Relaxed structures: CuAl with Ni on 3 of 10 Cu sites and Zn on 2 of 10 Al sites

The cell and atoms relaxed within their starting symmetry. The learned potential PET-MAD chose the sites of any additives.

The crystal (Al8Cu7Ni3Zn2), relaxed in r2SCAN:
20
Lattice="6.2359 0.1033 -0.0105 2.661 5.7245 -0.0297 2.6032 1.6796 7.4768" pbc="T T T"
Cu 3.083 3.307 0.378
Al 3.959 1.043 0.532
Cu 7.046 4.383 0.93
Al 1.162 1.682 1.332
Zn 5.106 3.303 1.843
Al 8.983 5.024 2.349
Cu 3.121 2.31 2.765
Zn 6.293 5.673 3.135
Cu 7.109 3.378 3.327
Cu 1.317 0.861 3.754
Cu 4.406 4.111 4.095
Al 5.254 1.832 4.359
Ni 8.34 5.231 4.68
Al 2.517 2.61 5.18
Al 6.424 4.18 5.594
Al 10.247 5.708 6.045
Ni 4.509 3.091 6.497
Al 7.565 6.474 6.813
Ni 8.37 4.226 7.076
Cu 5.256 7.383 7.434
